Relaxed structures from a DFT study of the etch step (*N)2SiF2 + CHF3(g) → (*N)SiF3 + *N(CHF2) (CHF3 breaking the Si-N back bond; once the site has reacted with 1 HF) on amorphous Si3N4 with 4.3 F and 4.3 NH per nm²

They can include metastable forms, forms that only their symmetry keeps from distorting, and reference structures, such as a clean host or a free molecule. Many lattices were held, and may come from another functional. Learned potentials proposed many of the starting structures, and made any amorphous part.

A slab (1 C, 9 F, 20 H, 41 N and 31 Si atoms), relaxed in r2SCAN+rVV10 with the first 39 atoms held:
102
Lattice="10.7284 0 0 0.5929 10.8538 0 0 0 25" pbc="T T F"
H 2.188 4.547 6
H 5.754 2.33 6.18
H 10.494 4.261 6.169
H 3.997 7.335 6.398
H 6.981 8.052 6.418
H 3.483 2.948 6.589
H 6.258 10.457 6.727
H 5.228 4.859 6.786
Si 1.007 4.577 6.898
H 1.956 8.568 7.009
H 10.335 1.802 7.179
N 3.734 6.919 7.282
Si 5.192 1.868 7.478
N 3.711 2.662 7.536
N 8.811 6.255 7.483
H 2.967 10.382 7.474
N 5.474 0.144 7.553
H 8.732 0.884 7.606
H 11.187 8.916 7.608
N 0.959 6.191 7.706
Si 7.428 7.49 7.714
N 8.138 0.096 7.828
Si 4.791 5.75 7.882
Si 2.231 7.385 7.867
N 10.335 8.554 8.019
N 1.193 3.546 8.275
Si 10.277 6.88 8.401
N 3.258 10.443 8.433
Si 10.619 2.415 8.501
N 6.178 6.616 8.522
Si 6.697 0.455 8.707
N 6.376 2.136 8.839
Si 2.889 3.427 8.774
Si 9.291 9.658 8.783
Si 8.696 4.95 8.914
N 7.897 8.588 8.904
N 9.094 3.269 8.985
N 3.942 4.813 9.137
N 2.371 7.853 9.543
Si 2.259 0.789 9.64
N 0.54 1.159 9.592
Si 3.496 9.256 9.634
Si 7.465 3.053 9.803
N 9.804 5.966 9.793
N 7.268 4.751 9.86
N 3.068 2.272 10.007
N 4.999 8.635 10.019
Si 6.661 8.909 10.047
Si 6.435 6.204 10.206
N 9.666 10.441 10.302
N 7.119 10.53 10.349
Si 3.937 5.087 10.833
N 3.446 10.555 10.825
Si 10.494 0.291 10.9
Si 1.988 7.073 11.139
N 7.111 7.559 11.057
N 5.024 6.287 11.236
N 2.32 5.323 11.344
N 7.69 2.55 11.425
Si 10.065 5.783 11.456
Si 8.448 10.318 11.519
Si 3.7 2.444 11.6
N 4.691 3.79 11.606
Si 4.703 7.931 11.622
N 0.99 9.801 11.73
N 10.521 4.121 11.808
N 0.398 7.104 11.751
N 4.797 1.256 12.165
N 10.169 1.404 12.161
Si 9.318 2.867 12.195
N 3.054 8.03 12.151
Si 4.503 10.652 12.212
Si 1.442 4.169 12.383
N 8.988 8.869 12.416
Si 6.472 1.77 12.485
H 5.024 4.073 12.524
N 8.75 6.021 12.534
Si 7.956 7.508 12.508
Si 10.686 8.613 12.487
N 2.31 2.664 12.64
N 5.407 9.221 12.555
N 7.393 0.403 12.871
Si 2.2 9.425 12.914
H 10.127 0.95 13.069
H 8.736 5.45 13.37
N 3.225 10.739 13.432
H 5.52 9.065 13.552
F 6.279 2.738 13.736
F 8.925 3.16 13.714
F 1.368 4.827 13.838
F 7.073 7.533 13.843
H 8.012 10.791 13.766
Si 2.218 1.487 13.911
N 0.928 8.817 13.921
F 0.81 1.534 14.628
H 1.047 8.131 14.655
F 3.267 1.888 15.034
F 3.998 8.504 15.409
H 4.536 10.33 16.071
C 3.914 9.476 16.348
F 2.632 9.838 16.449
F 4.301 8.949 17.511

A slab (1 C, 9 F, 20 H, 41 N and 31 Si atoms), relaxed in r2SCAN+rVV10 with the first 39 atoms held:
102
Lattice="10.7284 0 0 0.5929 10.8538 0 0 0 25" pbc="T T F"
H 2.188 4.547 6
H 5.754 2.33 6.18
H 10.494 4.261 6.169
H 3.997 7.335 6.398
H 6.981 8.052 6.418
H 3.483 2.948 6.589
H 6.258 10.457 6.727
H 5.228 4.859 6.786
Si 1.007 4.577 6.898
H 1.956 8.568 7.009
H 10.335 1.802 7.179
N 3.734 6.919 7.282
Si 5.192 1.868 7.478
N 3.711 2.662 7.536
N 8.811 6.255 7.483
H 2.967 10.382 7.474
N 5.474 0.144 7.553
H 8.732 0.884 7.606
H 11.187 8.916 7.608
N 0.959 6.191 7.706
Si 7.428 7.49 7.714
N 8.138 0.096 7.828
Si 4.791 5.75 7.882
Si 2.231 7.385 7.867
N 10.335 8.554 8.019
N 1.193 3.546 8.275
Si 10.277 6.88 8.401
N 3.258 10.443 8.433
Si 10.619 2.415 8.501
N 6.178 6.616 8.522
Si 6.697 0.455 8.707
N 6.376 2.136 8.839
Si 2.889 3.427 8.774
Si 9.291 9.658 8.783
Si 8.696 4.95 8.914
N 7.897 8.588 8.904
N 9.094 3.269 8.985
N 3.942 4.813 9.137
N 2.371 7.853 9.543
N 0.529 1.142 9.59
Si 3.49 9.26 9.644
Si 2.247 0.788 9.666
Si 7.471 3.046 9.801
N 9.792 5.968 9.78
N 7.272 4.741 9.859
N 4.994 8.632 9.993
N 3.013 2.294 10.063
Si 6.66 8.911 10.053
Si 6.45 6.195 10.196
N 9.671 10.434 10.317
N 7.123 10.533 10.345
Si 3.957 5.08 10.822
Si 10.498 0.283 10.922
N 3.41 10.551 10.886
N 7.133 7.543 11.035
Si 1.977 7.059 11.083
N 5.046 6.274 11.225
N 2.317 5.341 11.261
N 7.707 2.517 11.413
Si 10.034 5.789 11.434
Si 8.444 10.318 11.527
N 4.741 3.778 11.564
Si 4.712 7.91 11.589
Si 3.689 2.471 11.651
N 10.5 4.12 11.744
N 11.113 7.102 11.693
N 0.986 9.79 11.768
N 3.061 7.954 12.11
N 4.765 1.251 12.189
N 10.201 1.409 12.179
Si 9.324 2.856 12.186
Si 1.403 4.282 12.303
Si 4.508 10.623 12.263
N 8.975 8.864 12.426
Si 6.459 1.762 12.479
H 5.108 4.09 12.461
N 8.749 6.021 12.538
Si 7.944 7.502 12.505
Si 10.667 8.583 12.48
N 5.477 9.195 12.471
N 2.403 2.936 12.769
N 7.371 0.396 12.878
Si 2.198 9.29 12.883
H 10.385 1.037 13.104
H 8.742 5.443 13.369
H 5.701 9.059 13.452
N 3.319 10.413 13.56
F 6.298 2.78 13.693
F 8.95 3.189 13.701
F 1.207 5.043 13.713
F 7.051 7.514 13.834
H 7.969 10.786 13.775
N 0.938 8.674 13.907
Si 2.785 3.033 14.442
H 1.051 7.884 14.531
F 3.872 1.975 14.832
F 3.469 4.406 14.822
C 3.672 10.098 14.9
F 5.022 10.299 15.105
H 3.465 9.061 15.199
F 1.514 2.818 15.331
F 2.423 0.035 15.789

A slab (1 C, 9 F, 20 H, 41 N and 31 Si atoms), relaxed in r2SCAN+rVV10 with the first 39 atoms held:
102
Lattice="10.7284 0 0 0.5929 10.8538 0 0 0 25" pbc="T T F"
H 2.188 4.547 6
H 5.754 2.33 6.18
H 10.494 4.261 6.169
H 3.997 7.335 6.398
H 6.981 8.052 6.418
H 3.483 2.948 6.589
H 6.258 10.457 6.727
H 5.228 4.859 6.786
Si 1.007 4.577 6.898
H 1.956 8.568 7.009
H 10.335 1.802 7.179
N 3.734 6.919 7.282
Si 5.192 1.868 7.478
N 3.711 2.662 7.536
N 8.811 6.255 7.483
H 2.967 10.382 7.474
N 5.474 0.144 7.553
H 8.732 0.884 7.606
H 11.187 8.916 7.608
N 0.959 6.191 7.706
Si 7.428 7.49 7.714
N 8.138 0.096 7.828
Si 4.791 5.75 7.882
Si 2.231 7.385 7.867
N 10.335 8.554 8.019
N 1.193 3.546 8.275
Si 10.277 6.88 8.401
N 3.258 10.443 8.433
Si 10.619 2.415 8.501
N 6.178 6.616 8.522
Si 6.697 0.455 8.707
N 6.376 2.136 8.839
Si 2.889 3.427 8.774
Si 9.291 9.658 8.783
Si 8.696 4.95 8.914
N 7.897 8.588 8.904
N 9.094 3.269 8.985
N 3.942 4.813 9.137
N 2.371 7.853 9.543
Si 2.26 0.789 9.642
N 0.54 1.16 9.592
Si 3.497 9.257 9.636
Si 7.464 3.053 9.803
N 9.805 5.967 9.793
N 7.268 4.751 9.858
N 3.07 2.272 10.006
N 4.999 8.637 10.023
Si 6.661 8.909 10.048
Si 6.434 6.205 10.205
N 9.665 10.444 10.302
N 7.119 10.529 10.348
Si 3.938 5.086 10.834
N 3.445 10.554 10.829
Si 10.495 0.29 10.898
Si 1.986 7.074 11.136
N 7.111 7.557 11.057
N 5.02 6.291 11.225
N 2.319 5.323 11.347
N 7.691 2.546 11.423
Si 10.062 5.782 11.457
Si 8.446 10.322 11.518
Si 3.703 2.443 11.599
N 4.691 3.791 11.61
Si 4.703 7.93 11.626
N 0.993 9.794 11.721
N 10.516 4.116 11.8
N 0.399 7.102 11.757
N 4.798 1.256 12.164
N 10.17 1.4 12.162
Si 9.315 2.861 12.193
N 3.05 8.026 12.156
Si 4.504 10.652 12.218
Si 1.437 4.156 12.366
N 8.986 8.87 12.411
Si 6.471 1.772 12.487
H 5.008 4.079 12.533
N 8.75 6.022 12.535
Si 7.954 7.509 12.51
Si 10.682 8.616 12.482
N 2.306 2.66 12.631
N 5.403 9.219 12.563
N 7.394 0.406 12.872
Si 2.201 9.435 12.911
H 10.132 0.949 13.07
H 8.722 5.442 13.365
N 3.224 10.741 13.436
H 5.509 9.068 13.563
F 6.282 2.747 13.73
F 8.927 3.159 13.712
F 1.353 4.813 13.831
F 7.077 7.536 13.845
H 7.995 10.786 13.764
Si 2.228 1.492 13.917
N 0.921 8.838 13.92
F 4.566 5.914 14.284
F 0.817 1.54 14.632
H 2.653 6.39 14.637
H 0.996 8.204 14.701
F 3.275 1.931 15.018
C 3.648 6.515 15.065
F 3.975 7.823 15.148
F 3.727 5.991 16.286

A slab (1 C, 9 F, 20 H, 41 N and 31 Si atoms), relaxed in r2SCAN+rVV10 with the first 39 atoms held:
102
Lattice="10.7284 0 0 0.5929 10.8538 0 0 0 25" pbc="T T F"
H 2.188 4.547 6
H 5.754 2.33 6.18
H 10.494 4.261 6.169
H 3.997 7.335 6.398
H 6.981 8.052 6.418
H 3.483 2.948 6.589
H 6.258 10.457 6.727
H 5.228 4.859 6.786
Si 1.007 4.577 6.898
H 1.956 8.568 7.009
H 10.335 1.802 7.179
N 3.734 6.919 7.282
Si 5.192 1.868 7.478
N 3.711 2.662 7.536
N 8.811 6.255 7.483
H 2.967 10.382 7.474
N 5.474 0.144 7.553
H 8.732 0.884 7.606
H 11.187 8.916 7.608
N 0.959 6.191 7.706
Si 7.428 7.49 7.714
N 8.138 0.096 7.828
Si 4.791 5.75 7.882
Si 2.231 7.385 7.867
N 10.335 8.554 8.019
N 1.193 3.546 8.275
Si 10.277 6.88 8.401
N 3.258 10.443 8.433
Si 10.619 2.415 8.501
N 6.178 6.616 8.522
Si 6.697 0.455 8.707
N 6.376 2.136 8.839
Si 2.889 3.427 8.774
Si 9.291 9.658 8.783
Si 8.696 4.95 8.914
N 7.897 8.588 8.904
N 9.094 3.269 8.985
N 3.942 4.813 9.137
N 2.371 7.853 9.543
Si 2.258 0.788 9.641
N 0.539 1.16 9.592
Si 3.496 9.256 9.637
Si 7.463 3.054 9.804
N 9.804 5.966 9.793
N 7.268 4.752 9.858
N 3.069 2.269 10.003
N 4.999 8.638 10.023
Si 6.661 8.909 10.048
Si 6.434 6.205 10.205
N 9.666 10.442 10.303
N 7.12 10.529 10.349
Si 3.939 5.086 10.834
N 3.443 10.555 10.829
Si 10.493 0.294 10.901
Si 1.989 7.073 11.139
N 7.112 7.558 11.057
N 5.022 6.289 11.227
N 2.319 5.322 11.344
N 7.689 2.55 11.425
Si 10.064 5.785 11.456
Si 8.447 10.319 11.52
Si 3.704 2.442 11.594
N 4.696 3.786 11.599
Si 4.704 7.929 11.626
N 0.987 9.805 11.737
N 10.519 4.121 11.806
N 0.399 7.105 11.752
N 3.053 8.032 12.15
N 4.797 1.255 12.166
N 10.17 1.407 12.162
Si 9.315 2.868 12.194
Si 4.502 10.652 12.217
Si 1.442 4.162 12.37
N 8.987 8.869 12.418
Si 6.471 1.772 12.487
H 5.015 4.074 12.522
N 8.751 6.022 12.535
Si 7.955 7.508 12.51
Si 10.686 8.613 12.49
N 2.309 2.661 12.629
N 5.405 9.22 12.56
N 7.394 0.407 12.872
Si 2.2 9.427 12.914
H 10.116 0.95 13.067
H 8.728 5.446 13.368
N 3.226 10.738 13.44
H 5.538 9.077 13.557
F 6.276 2.744 13.735
F 8.923 3.164 13.713
F 1.371 4.811 13.839
F 7.07 7.53 13.842
H 7.996 10.786 13.763
Si 2.222 1.489 13.908
N 0.934 8.806 13.925
F 4.365 5.542 14.133
F 0.814 1.538 14.629
H 1.066 8.094 14.632
F 3.258 1.95 15.021
C 3.832 5.535 15.376
H 3.205 4.654 15.513
F 3.119 6.664 15.513
F 4.837 5.565 16.252

A slab (1 C, 9 F, 20 H, 41 N and 31 Si atoms), relaxed in r2SCAN+rVV10 with the first 39 atoms held:
102
Lattice="10.7284 0 0 0.5929 10.8538 0 0 0 25" pbc="T T F"
H 2.188 4.547 6
H 5.754 2.33 6.18
H 10.494 4.261 6.169
H 3.997 7.335 6.398
H 6.981 8.052 6.418
H 3.483 2.948 6.589
H 6.258 10.457 6.727
H 5.228 4.859 6.786
Si 1.007 4.577 6.898
H 1.956 8.568 7.009
H 10.335 1.802 7.179
N 3.734 6.919 7.282
Si 5.192 1.868 7.478
N 3.711 2.662 7.536
N 8.811 6.255 7.483
H 2.967 10.382 7.474
N 5.474 0.144 7.553
H 8.732 0.884 7.606
H 11.187 8.916 7.608
N 0.959 6.191 7.706
Si 7.428 7.49 7.714
N 8.138 0.096 7.828
Si 4.791 5.75 7.882
Si 2.231 7.385 7.867
N 10.335 8.554 8.019
N 1.193 3.546 8.275
Si 10.277 6.88 8.401
N 3.258 10.443 8.433
Si 10.619 2.415 8.501
N 6.178 6.616 8.522
Si 6.697 0.455 8.707
N 6.376 2.136 8.839
Si 2.889 3.427 8.774
Si 9.291 9.658 8.783
Si 8.696 4.95 8.914
N 7.897 8.588 8.904
N 9.094 3.269 8.985
N 3.942 4.813 9.137
N 2.371 7.853 9.543
Si 2.26 0.789 9.642
N 0.541 1.161 9.592
Si 3.497 9.256 9.635
Si 7.464 3.053 9.804
N 9.804 5.966 9.793
N 7.267 4.75 9.858
N 3.07 2.271 10.006
N 4.998 8.632 10.016
Si 6.66 8.909 10.048
Si 6.435 6.204 10.205
N 9.666 10.445 10.301
N 7.119 10.529 10.347
Si 3.938 5.088 10.833
N 3.448 10.554 10.829
Si 10.494 0.294 10.899
Si 1.988 7.072 11.137
N 7.112 7.557 11.055
N 5.024 6.288 11.235
N 2.319 5.323 11.342
N 7.691 2.548 11.425
Si 10.065 5.783 11.455
Si 8.448 10.322 11.517
Si 3.704 2.442 11.598
N 4.691 3.79 11.605
Si 4.704 7.931 11.621
N 0.398 7.105 11.749
N 0.989 9.803 11.73
N 10.521 4.12 11.803
N 4.799 1.256 12.167
N 10.174 1.407 12.162
Si 9.318 2.868 12.193
N 3.054 8.029 12.151
Si 4.507 10.652 12.218
Si 1.441 4.167 12.378
N 8.987 8.87 12.412
Si 6.475 1.768 12.489
H 5.028 4.07 12.522
N 8.75 6.02 12.533
Si 7.957 7.508 12.506
Si 10.685 8.614 12.484
N 5.409 9.22 12.548
N 2.309 2.662 12.634
N 7.406 0.409 12.872
Si 2.2 9.427 12.908
H 10.099 0.943 13.062
H 8.737 5.45 13.37
N 3.224 10.736 13.439
H 5.566 9.082 13.542
F 6.279 2.749 13.73
F 8.926 3.163 13.712
F 1.368 4.823 13.835
F 7.073 7.532 13.84
H 7.961 10.767 13.751
Si 2.214 1.487 13.903
N 0.932 8.812 13.92
F 0.81 1.531 14.63
H 1.052 8.103 14.632
F 3.253 1.906 15.032
F 6.123 10.698 15.184
F 4.844 9.066 15.826
C 5.36 10.247 16.206
H 3.981 0.115 16.43
F 6.157 10.039 17.253

A slab (1 C, 9 F, 20 H, 41 N and 31 Si atoms), relaxed in r2SCAN+rVV10 with the first 39 atoms held:
102
Lattice="10.7284 0 0 0.5929 10.8538 0 0 0 25" pbc="T T F"
H 2.188 4.547 6
H 5.754 2.33 6.18
H 10.494 4.261 6.169
H 3.997 7.335 6.398
H 6.981 8.052 6.418
H 3.483 2.948 6.589
H 6.258 10.457 6.727
H 5.228 4.859 6.786
Si 1.007 4.577 6.898
H 1.956 8.568 7.009
H 10.335 1.802 7.179
N 3.734 6.919 7.282
Si 5.192 1.868 7.478
N 3.711 2.662 7.536
N 8.811 6.255 7.483
H 2.967 10.382 7.474
N 5.474 0.144 7.553
H 8.732 0.884 7.606
H 11.187 8.916 7.608
N 0.959 6.191 7.706
Si 7.428 7.49 7.714
N 8.138 0.096 7.828
Si 4.791 5.75 7.882
Si 2.231 7.385 7.867
N 10.335 8.554 8.019
N 1.193 3.546 8.275
Si 10.277 6.88 8.401
N 3.258 10.443 8.433
Si 10.619 2.415 8.501
N 6.178 6.616 8.522
Si 6.697 0.455 8.707
N 6.376 2.136 8.839
Si 2.889 3.427 8.774
Si 9.291 9.658 8.783
Si 8.696 4.95 8.914
N 7.897 8.588 8.904
N 9.094 3.269 8.985
N 3.942 4.813 9.137
N 2.371 7.853 9.543
N 0.529 1.14 9.591
Si 3.491 9.257 9.639
Si 2.244 0.786 9.658
Si 7.468 3.047 9.805
N 9.79 5.971 9.782
N 7.272 4.742 9.86
N 3.022 2.287 10.049
N 4.994 8.628 9.992
Si 6.66 8.913 10.054
Si 6.45 6.196 10.198
N 9.672 10.431 10.32
N 7.121 10.538 10.347
Si 3.951 5.079 10.824
Si 10.495 0.283 10.93
N 3.415 10.551 10.87
N 7.131 7.547 11.04
Si 1.974 7.062 11.085
N 5.047 6.269 11.226
N 2.312 5.34 11.262
N 7.691 2.524 11.423
Si 10.029 5.798 11.439
Si 8.443 10.321 11.535
Si 3.675 2.463 11.638
N 4.721 3.775 11.583
Si 4.713 7.904 11.588
N 11.11 7.114 11.691
N 10.488 4.135 11.767
N 0.997 9.802 11.791
N 3.063 7.957 12.11
N 4.734 1.254 12.23
N 10.152 1.402 12.182
Si 9.308 2.866 12.197
Si 4.493 10.613 12.245
Si 1.391 4.305 12.33
N 8.98 8.871 12.434
Si 6.444 1.762 12.492
H 5.044 4.078 12.499
N 8.743 6.032 12.545
Si 7.945 7.512 12.51
Si 10.671 8.592 12.491
N 5.472 9.199 12.463
N 2.337 2.88 12.703
N 7.331 0.379 12.878
Si 2.204 9.276 12.909
H 10.582 1.162 13.069
H 8.749 5.457 13.379
H 5.749 9.062 13.43
N 3.324 10.404 13.568
F 6.276 2.751 13.728
F 8.926 3.199 13.71
F 1.244 5.094 13.712
F 7.046 7.534 13.835
H 8.038 10.835 13.798
N 0.94 8.666 13.924
C 2.54 2.665 14.093
H 3.132 1.776 14.285
H 1.063 7.875 14.545
F 1.338 2.548 14.73
F 3.207 3.704 14.701
Si 3.766 10.231 15.187
F 5.284 10.656 15.327
F 3.644 8.736 15.669
F 2.343 0.259 16.179

A slab (1 C, 9 F, 20 H, 41 N and 31 Si atoms), relaxed in r2SCAN+rVV10 with the first 39 atoms held:
102
Lattice="10.7284 0 0 0.5929 10.8538 0 0 0 25" pbc="T T F"
H 2.188 4.547 6
H 5.754 2.33 6.18
H 10.494 4.261 6.169
H 3.997 7.335 6.398
H 6.981 8.052 6.418
H 3.483 2.948 6.589
H 6.258 10.457 6.727
H 5.228 4.859 6.786
Si 1.007 4.577 6.898
H 1.956 8.568 7.009
H 10.335 1.802 7.179
N 3.734 6.919 7.282
Si 5.192 1.868 7.478
N 3.711 2.662 7.536
N 8.811 6.255 7.483
H 2.967 10.382 7.474
N 5.474 0.144 7.553
H 8.732 0.884 7.606
H 11.187 8.916 7.608
N 0.959 6.191 7.706
Si 7.428 7.49 7.714
N 8.138 0.096 7.828
Si 4.791 5.75 7.882
Si 2.231 7.385 7.867
N 10.335 8.554 8.019
N 1.193 3.546 8.275
Si 10.277 6.88 8.401
N 3.258 10.443 8.433
Si 10.619 2.415 8.501
N 6.178 6.616 8.522
Si 6.697 0.455 8.707
N 6.376 2.136 8.839
Si 2.889 3.427 8.774
Si 9.291 9.658 8.783
Si 8.696 4.95 8.914
N 7.897 8.588 8.904
N 9.094 3.269 8.985
N 3.942 4.813 9.137
N 2.371 7.853 9.543
N 0.528 1.135 9.584
Si 3.492 9.258 9.639
Si 2.245 0.788 9.66
Si 7.468 3.047 9.801
N 9.79 5.971 9.782
N 7.272 4.742 9.859
N 4.994 8.625 9.987
N 3.005 2.3 10.069
Si 6.66 8.913 10.056
Si 6.452 6.197 10.197
N 9.674 10.424 10.321
N 7.126 10.537 10.345
Si 3.949 5.08 10.822
Si 10.495 0.281 10.925
N 3.416 10.55 10.867
N 7.138 7.544 11.037
Si 1.971 7.071 11.082
N 2.308 5.348 11.249
N 5.049 6.267 11.226
N 7.687 2.526 11.418
Si 10.022 5.809 11.44
Si 8.444 10.319 11.536
N 4.692 3.78 11.605
Si 4.711 7.903 11.584
Si 3.659 2.46 11.671
N 11.107 7.121 11.692
N 10.482 4.145 11.77
N 1.003 9.808 11.795
N 3.063 7.956 12.109
N 4.745 1.246 12.191
N 10.142 1.404 12.168
Si 9.299 2.865 12.188
Si 4.501 10.611 12.24
Si 1.386 4.32 12.305
N 8.982 8.872 12.44
N 5.485 9.195 12.448
Si 6.437 1.756 12.48
H 5.056 4.086 12.504
N 8.741 6.036 12.548
Si 7.943 7.517 12.512
Si 10.676 8.6 12.497
N 2.313 2.904 12.744
N 7.323 0.376 12.874
Si 2.214 9.283 12.916
H 10.654 1.215 13.024
H 8.735 5.451 13.374
H 5.76 9.062 13.416
N 3.349 10.396 13.563
F 6.274 2.753 13.713
F 8.928 3.206 13.704
F 1.257 5.121 13.699
H 7.475 0.009 13.801
F 7.042 7.532 13.836
N 0.946 8.672 13.927
C 2.301 2.682 14.151
F 1.258 1.847 14.504
F 3.451 2.077 14.572
H 1.066 7.889 14.556
H 2.179 3.58 14.752
Si 3.847 10.199 15.165
F 5.375 10.594 15.281
F 3.758 8.668 15.56
F 2.448 0.109 16.266

A slab (1 C, 9 F, 20 H, 41 N and 31 Si atoms), relaxed in r2SCAN+rVV10 with the first 39 atoms held:
102
Lattice="10.7284 0 0 0.5929 10.8538 0 0 0 25" pbc="T T F"
H 2.188 4.547 6
H 5.754 2.33 6.18
H 10.494 4.261 6.169
H 3.997 7.335 6.398
H 6.981 8.052 6.418
H 3.483 2.948 6.589
H 6.258 10.457 6.727
H 5.228 4.859 6.786
Si 1.007 4.577 6.898
H 1.956 8.568 7.009
H 10.335 1.802 7.179
N 3.734 6.919 7.282
Si 5.192 1.868 7.478
N 3.711 2.662 7.536
N 8.811 6.255 7.483
H 2.967 10.382 7.474
N 5.474 0.144 7.553
H 8.732 0.884 7.606
H 11.187 8.916 7.608
N 0.959 6.191 7.706
Si 7.428 7.49 7.714
N 8.138 0.096 7.828
Si 4.791 5.75 7.882
Si 2.231 7.385 7.867
N 10.335 8.554 8.019
N 1.193 3.546 8.275
Si 10.277 6.88 8.401
N 3.258 10.443 8.433
Si 10.619 2.415 8.501
N 6.178 6.616 8.522
Si 6.697 0.455 8.707
N 6.376 2.136 8.839
Si 2.889 3.427 8.774
Si 9.291 9.658 8.783
Si 8.696 4.95 8.914
N 7.897 8.588 8.904
N 9.094 3.269 8.985
N 3.942 4.813 9.137
N 2.371 7.853 9.543
N 0.528 1.14 9.588
Si 3.491 9.259 9.643
Si 2.245 0.788 9.663
Si 7.47 3.047 9.803
N 9.792 5.97 9.78
N 7.273 4.742 9.86
N 4.995 8.633 10.001
N 3.002 2.3 10.071
Si 6.661 8.91 10.052
Si 6.448 6.195 10.198
N 9.677 10.428 10.317
N 7.127 10.531 10.344
Si 3.96 5.076 10.825
Si 10.508 0.273 10.922
N 3.413 10.552 10.87
N 7.132 7.544 11.037
Si 1.98 7.063 11.088
N 5.046 6.274 11.228
N 2.323 5.343 11.272
N 7.711 2.517 11.414
Si 10.037 5.787 11.433
Si 8.449 10.313 11.525
Si 3.708 2.469 11.645
N 4.761 3.773 11.553
Si 4.712 7.91 11.597
N 10.506 4.116 11.738
N 0.387 7.1 11.699
N 0.993 9.783 11.773
N 3.062 7.961 12.115
N 4.772 1.24 12.179
N 10.214 1.406 12.175
Si 9.332 2.851 12.179
Si 1.402 4.294 12.318
Si 4.492 10.623 12.252
N 8.977 8.86 12.427
Si 6.464 1.755 12.478
H 5.091 4.082 12.466
N 8.748 6.016 12.535
Si 7.946 7.499 12.505
Si 10.67 8.582 12.486
N 5.467 9.2 12.485
N 2.416 2.939 12.778
N 7.385 0.394 12.877
Si 2.203 9.287 12.906
H 10.327 1.002 13.099
H 8.739 5.437 13.366
H 5.678 9.052 13.468
N 3.31 10.431 13.555
F 6.299 2.755 13.704
F 8.966 3.175 13.7
F 1.182 5.055 13.719
F 7.054 7.51 13.833
H 7.961 10.771 13.767
N 0.929 8.691 13.92
C 2.814 3.096 14.146
F 3.623 4.212 14.313
F 3.603 2.066 14.56
H 1.05 7.934 14.581
H 1.981 3.19 14.842
Si 3.629 10.374 15.21
F 5.16 10.66 15.473
F 3.367 8.916 15.765
F 2.15 0.466 16.095

A slab (1 C, 9 F, 20 H, 41 N and 31 Si atoms), relaxed in r2SCAN+rVV10 with the first 39 atoms held:
102
Lattice="10.7284 0 0 0.5929 10.8538 0 0 0 25" pbc="T T F"
H 2.188 4.547 6
H 5.754 2.33 6.18
H 10.494 4.26 6.169
H 3.997 7.335 6.398
H 6.981 8.052 6.418
H 3.483 2.948 6.589
H 6.258 10.457 6.727
H 5.228 4.858 6.786
Si 1.007 4.578 6.898
H 1.956 8.568 7.009
H 10.335 1.802 7.178
N 3.734 6.919 7.282
Si 5.192 1.868 7.478
N 3.711 2.662 7.536
N 8.811 6.255 7.483
H 2.967 10.382 7.474
N 5.474 0.144 7.553
H 8.732 0.884 7.606
H 11.187 8.916 7.608
N 0.959 6.191 7.706
Si 7.428 7.49 7.714
N 8.138 0.096 7.828
Si 4.791 5.75 7.882
Si 2.231 7.385 7.867
N 10.335 8.554 8.019
N 1.193 3.546 8.276
Si 10.277 6.88 8.401
N 3.258 10.443 8.433
Si 10.619 2.415 8.501
N 6.178 6.616 8.522
Si 6.696 0.455 8.708
N 6.376 2.136 8.84
Si 2.89 3.427 8.774
Si 9.291 9.658 8.783
Si 8.696 4.95 8.914
N 7.897 8.588 8.904
N 9.094 3.269 8.985
N 3.942 4.813 9.137
N 2.371 7.853 9.543
N 0.528 1.139 9.591
Si 3.491 9.257 9.639
Si 2.244 0.786 9.657
Si 7.468 3.047 9.805
N 9.79 5.97 9.782
N 7.272 4.743 9.859
N 3.022 2.287 10.048
N 4.994 8.628 9.991
Si 6.66 8.913 10.055
Si 6.451 6.196 10.198
N 9.672 10.43 10.32
N 7.122 10.538 10.348
Si 3.951 5.079 10.824
Si 10.494 0.283 10.93
N 3.415 10.55 10.868
N 7.132 7.547 11.04
Si 1.975 7.062 11.085
N 5.047 6.269 11.226
N 2.313 5.34 11.262
N 7.69 2.526 11.423
Si 10.029 5.799 11.44
Si 8.444 10.319 11.535
Si 3.675 2.463 11.637
N 4.72 3.775 11.583
Si 4.713 7.904 11.588
N 11.11 7.115 11.69
N 10.488 4.136 11.769
N 0.998 9.803 11.792
N 3.063 7.958 12.11
N 4.734 1.254 12.227
N 10.146 1.401 12.183
Si 9.306 2.867 12.197
Si 4.493 10.613 12.243
Si 1.391 4.305 12.33
N 8.981 8.87 12.434
Si 6.442 1.76 12.49
H 5.044 4.078 12.5
N 8.744 6.032 12.545
Si 7.946 7.512 12.511
Si 10.673 8.592 12.491
N 5.473 9.199 12.461
N 2.335 2.878 12.703
N 7.323 0.373 12.876
Si 2.205 9.277 12.91
H 10.611 1.181 13.059
H 8.744 5.454 13.377
H 5.755 9.065 13.426
N 3.326 10.405 13.568
F 6.276 2.746 13.729
F 8.922 3.202 13.71
F 1.245 5.093 13.713
H 7.48 0.006 13.803
F 7.047 7.533 13.836
N 0.941 8.665 13.924
C 2.538 2.661 14.092
H 3.135 1.774 14.283
H 1.064 7.872 14.543
F 1.336 2.535 14.729
F 3.198 3.701 14.702
Si 3.784 10.227 15.182
F 5.301 10.662 15.307
F 3.679 8.729 15.658
F 2.367 0.245 16.187
